Relaxed structures: SrSnO3/LaScO3 on PbTiO3(001)

Each layer is strained to the substrate's lattice, and an alloy is one ordered cell. In a superlattice, the layers' middles were held while the interfaces relaxed.

Bulk SrSnO3, strained in its (001) plane, started from a⁻a⁻c⁺ tilts (SrSnO3), relaxed in r2SCAN:
{"group": "Pnma", "cell": {"a": 5.564, "b": 8.301, "c": 5.564}, "sites": [["O", "4c", 0.0081, 0.25, 0.05], ["O", "8d", 0.201, 0.0267, 0.7009], ["Sn", "4a", 0, 0, 0], ["Sr", "4c", 0.025, 0.75, 0.4962]]}

Bulk LaScO3, strained in its (001) plane, started from a⁻a⁻c⁻ tilts (LaScO3), relaxed in r2SCAN:
{"group": "C2/c", "cell": {"a": 9.889, "b": 5.564, "c": 5.564, "beta": 123.11}, "sites": [["La", "4e", 0, 0.252, 0.75], ["O", "4e", 0, 0.3217, 0.25], ["O", "8f", 0.2144, 0.0594, 0.1556], ["Sc", "4d", 0.25, 0.25, 0.5]]}

A superlattice of the two layers (11 La, 72 O, 11 Sc, 13 Sn and 13 Sr atoms), relaxed in r2SCAN:
120
Lattice="5.564 0 0 0 5.564 0 0 -0.0008 49.9762" pbc="T T T"
O 3.898 1.137 0.353
O 4.41 3.89 0.363
O 0.444 0.106 2.093
La 5.511 2.557 2.075
O 2.342 2.862 2.085
La 2.808 5.365 2.077
O 3.889 1.101 3.751
O 4.455 3.878 3.752
Sc 2.797 2.775 4.175
Sc 5.552 5.554 4.158
O 1.113 1.667 4.563
O 1.674 4.449 4.554
La 2.719 0.201 6.234
O 3.283 2.649 6.238
La 0.065 2.985 6.234
O 5.061 5.428 6.239
O 1.123 1.661 7.89
O 1.659 4.443 7.89
Sc 0 0 8.315
Sc 2.782 2.782 8.315
O 3.905 1.121 8.74
O 4.441 3.903 8.74
O 0.505 0.13 10.394
La 5.501 2.574 10.394
O 2.277 2.912 10.394
La 2.845 5.356 10.394
O 3.905 1.121 12.047
O 4.441 3.903 12.047
Sc 0 0 12.472
Sc 2.782 2.782 12.472
O 1.123 1.661 12.897
O 1.659 4.443 12.897
La 2.719 0.208 14.551
O 3.287 2.652 14.551
La 0.063 2.99 14.551
O 5.059 5.434 14.551
O 1.122 1.667 16.204
O 1.657 4.449 16.206
Sc 5.558 0.009 16.631
Sc 2.784 2.788 16.632
O 3.899 1.123 17.057
O 4.443 3.908 17.066
O 0.487 0.144 18.708
La 5.5 2.595 18.734
O 2.296 2.911 18.704
La 2.833 5.371 18.726
O 3.891 1.127 20.388
O 4.451 3.897 20.458
Sc 0.02 0.021 20.777
Sc 2.754 2.79 20.777
O 1.059 1.728 21.14
O 1.635 4.439 21.109
Sr 2.745 0.186 22.808
La 0.041 3.01 22.778
O 3.185 2.746 22.905
O 5.235 5.487 22.909
O 1.096 1.722 24.679
O 1.66 4.462 24.707
Sn 5.542 0.036 24.947
Sn 2.815 2.809 24.946
O 3.867 1.112 25.192
O 4.494 3.888 25.173
O 0.217 0.043 27.026
O 2.578 2.814 27.028
Sr 0.02 2.754 27.052
Sr 2.77 5.528 27.054
O 4.477 1.685 29.044
O 3.881 4.464 29.039
Sn 2.772 2.772 29.116
Sn 0.019 5.556 29.116
O 1.728 1.054 29.199
O 1.065 3.839 29.196
O 5.511 0.009 31.203
O 2.839 2.793 31.203
Sr 5.547 2.757 31.211
Sr 2.805 5.535 31.212
Sn 0 0 33.293
O 3.848 1.066 33.292
O 1.066 1.715 33.294
Sn 2.782 2.782 33.293
O 4.498 3.848 33.292
O 1.716 4.497 33.294
Sr 2.782 0 35.378
O 5.563 0 35.378
Sr 0 2.782 35.378
O 2.783 2.782 35.378
Sn 0 0 37.464
O 1.716 1.066 37.463
O 4.498 1.715 37.465
Sn 2.782 2.782 37.464
O 1.066 3.848 37.463
O 3.848 4.497 37.465
O 0.001 -0.001 39.549
Sr 2.782 -0.001 39.549
Sr 0 2.781 39.549
O 2.781 2.781 39.549
Sn 0.005 0.004 41.638
O 1.063 1.721 41.607
Sn 2.778 2.786 41.635
O 1.719 4.503 41.609
O 3.855 1.074 41.652
O 4.492 3.857 41.653
Sr 2.762 0.024 43.717
Sr 0.021 2.807 43.716
O 2.697 2.768 43.715
O 0.086 5.553 43.723
O 4.502 1.722 45.703
O 3.843 4.498 45.703
Sn 5.551 0.002 45.813
Sn 2.798 2.784 45.798
O 1.695 1.095 45.895
O 1.098 3.871 45.889
Sr 2.8 0.014 47.87
O 3.009 2.746 47.895
Sr 5.56 2.79 47.863
O 5.362 5.533 47.87
O 1.062 1.723 49.798
O 1.74 4.488 49.807
Sc 0.041 5.538 49.934
Sn 2.75 2.764 49.964
